Crystal record: Ca2FeIr3Si4 (P-4m2)

This crystal was built from Ca2FeRh3Si4 (P-4m2; itself a constructed crystal) by replacing Rh by Ir.

How was it computed?
PBEsol: plane-wave DFT (VASP), gave the structure
SevenNet-l3i5: machine-learned potential, relaxed for itself

Computing times, on virtual CPUs of a shared Intel Xeon server
Method | k-points | One run
PBEsol (VASP) | 8×8×3 | not given
MS-PBEl (VASP) | 8×8×3 | not given
r2SCAN (GPAW) | 8×8×3 | 1.7 min on 8 CPUs
SevenNet-l3i5 | n/a | under 1 s on 1 CPU
PBEsol+DMFT (w2dynamics) | 8×8×4 | not given
One run is the wall time to compute the 10-atom cell from scratch, at fixed geometry with those k-points, plus any analysis of its bands, orbitals and charges, which differs between methods. DMFT's k-points and times are for primitive cells, which can have fewer atoms, and one run covers its bands and all the iterations of its loop.

The properties listed below are for a state with no moment on Fe. The density of states is a broadened average over interpolated bands, and can be 20% or more from the value at the Fermi level itself.

Where are the atoms?
The crystal is tetragonal (P-4m2). Its primitive cell in POSCAR format:
Ca2FeIr3Si4
1.0
0 0 4.0479
-4.0479 0 0
0 -9.8514 0
Si Ca Fe Ir
4 2 1 3
Direct
0 0.5 0.6275
0.5 0 0.3725
0 0.5 0.8827
0.5 0 0.1173
0 0.5 0.2453
0.5 0 0.7547
0 0 0
0.5 0.5 0
0.5 0.5 0.5
0 0 0.5

What is known of its stability?
At 0 K, SevenNet-l3i5 finds no imaginary vibration in a supercell of 40 atoms.

What does the calculation predict?
Formation energy (eV/atom): PBEsol gives −0.849, SevenNet-l3i5 gives −0.809
Volume per atom (Å³): PBEsol gives 16.14, SevenNet-l3i5 gives 16.72
Bulk modulus (GPa): SevenNet-l3i5 gives 132
Density of states at E_F (states/eV per atom): PBEsol gives 0.46

It has no band gap in PBEsol. The hybrid HSE06 in the program VASP has no result, as it failed a test of convergence. Dynamical mean-field theory (PBEsol+DMFT in w2dynamics; U = 6.6 eV and J = 0.82 eV on Fe d) describes the paramagnet at 600 K. Such results depend on U and J. The paramagnet is a Fermi liquid. It has a mass enhancement of 1.2 and no large unscreened d moment.